Relaxed structures: ZnSe/ZnSe0.875Te0.125 on Zn0.9375Cd0.0625Se(001)

Each layer is strained to the substrate's lattice, and an alloy is one quasirandom cell.

Bulk ZnSe, strained in its (001) plane (ZnSe), relaxed in r2SCAN+rVV10:
{"group": "I-4m2", "cell": {"a": 4.014, "c": 5.614}, "sites": [["Se", "2d", 0, 0.5, 0.75], ["Zn", "2a", 0, 0, 0]]}

Bulk ZnSe0.875Te0.125, strained in its (001) plane (ZnSe0.875Te0.125), relaxed in r2SCAN+rVV10:
{"group": "C2", "cell": {"a": 11.352, "b": 11.352, "c": 11.467, "beta": 90.0}, "sites": [["Se", "4c", 0.1227, 0.1256, 0.6223], ["Se", "4c", 0.1229, 0.1247, 0.1275], ["Se", "4c", 0.1248, 0.3731, 0.3776], ["Se", "4c", 0.1249, 0.8772, 0.8728], ["Se", "4c", 0.1252, 0.8769, 0.3774], ["Se", "4c", 0.1254, 0.3728, 0.872], ["Se", "4c", 0.1271, 0.6246, 0.6225], ["Te", "4c", 0.127, 0.6252, 0.1274], ["Zn", "2a", 0, 0.0006, 0], ["Zn", "2a", 0, 0.4884, 0], ["Zn", "2b", 0, 0.0013, 0.5], ["Zn", "2b", 0, 0.5, 0.5], ["Zn", "4c", 0.0003, 0.249, 0.7478], ["Zn", "4c", 0.0057, 0.7554, 0.7427], ["Zn", "4c", 0.2436, 0.9955, 0.7403], ["Zn", "4c", 0.2442, 0.2552, 0.007], ["Zn", "4c", 0.2494, 0.2493, 0.5015], ["Zn", "4c", 0.2495, 0.0003, 0.2504]]}

A superlattice of the two layers (45 Se, 3 Te and 48 Zn atoms), relaxed in r2SCAN:
96
Lattice="8.0271 0 0 0 8.0271 0 0 0 34.0429" pbc="T T T"
Zn 0 4.025 0.697
Zn 4.007 4.006 0.676
Zn 0.025 8.002 0.742
Zn 3.987 8.013 0.722
Se 2.01 4.013 2.102
Se 6.012 4.009 2.091
Se 6.015 8.012 2.105
Se 2.012 8.016 2.152
Zn 2.011 2.019 3.521
Zn 6.02 2 3.499
Zn 2.017 5.996 3.532
Zn 6.016 6.006 3.511
Se 4.021 2.003 4.917
Se 8.025 2.003 4.913
Se 4.022 6.009 4.93
Se 8.026 6.01 4.917
Zn 0.003 4.005 6.322
Zn 4.02 4.002 6.329
Zn 0.004 8.021 6.318
Zn 4.018 8.024 6.324
Se 2.01 4.007 7.727
Se 6.027 4.007 7.725
Se 2.01 8.023 7.728
Se 6.027 8.023 7.727
Zn 2.011 2.002 9.134
Zn 6.029 2.005 9.128
Zn 2.013 6.014 9.132
Zn 6.026 6.012 9.125
Se 0.002 2.012 10.536
Se 4.024 2.013 10.531
Se 0.002 6.014 10.531
Se 4.024 6.015 10.533
Zn 4.036 0.004 11.924
Zn 0.002 4.016 11.947
Zn 4.022 4.013 11.947
Zn 8.013 8.025 11.924
Se 2.01 0.006 13.299
Se 6.025 0.01 13.349
Se 2.011 4.016 13.347
Se 6.025 4.02 13.361
Zn 2.002 1.986 14.724
Zn 2.014 6.051 14.715
Zn 6.026 2.013 14.769
Zn 6.025 6.033 14.76
Se 3.994 1.995 16.146
Se 0.024 6.057 16.144
Se 3.998 6.056 16.14
Se 0.021 1.997 16.158
Zn 0.089 4.036 17.514
Zn 3.922 4.029 17.501
Zn 0.008 0.008 17.606
Zn 4.005 0.011 17.594
Se 2.011 0.007 19.021
Se 6.014 0.001 19.012
Se 2.011 4.031 19.016
Te 6.013 4.026 19.008
Zn 2.022 2.018 20.422
Zn 2.004 6.035 20.446
Zn 5.998 1.926 20.502
Zn 6.006 6.112 20.526
Se 0.015 1.999 21.839
Se 3.991 2.002 21.891
Se 0.012 6.037 21.887
Se 3.988 6.043 21.903
Zn 0.011 0.029 23.27
Zn 3.998 0.014 23.317
Zn 4.009 4.018 23.297
Zn 8.025 3.991 23.255
Se 1.984 0.03 24.69
Se 6.038 0.02 24.689
Se 1.984 3.996 24.69
Se 6.037 3.988 24.687
Zn 1.917 6.038 26.043
Zn 2 2 26.132
Zn 6.027 2.003 26.147
Zn 6.108 6.013 26.059
Se 0.012 1.986 27.558
Se 4 1.984 27.553
Se 0.011 6.036 27.558
Te 4.001 6.036 27.558
Zn 0.083 4.007 28.934
Zn 8.024 0.001 29.016
Zn 3.921 3.919 29.024
Zn 4.01 0.087 29.104
Se 1.981 0.012 30.473
Se 6.038 0.018 30.481
Se 1.979 3.987 30.485
Te 6.039 3.992 30.486
Zn 1.98 1.989 31.917
Zn 1.995 6.021 31.876
Zn 6.045 1.915 32.013
Zn 6.007 6.108 31.966
Se 3.989 1.977 33.341
Se 0.013 6.035 33.336
Se 3.98 6.031 33.329
Se 0.025 1.98 33.387
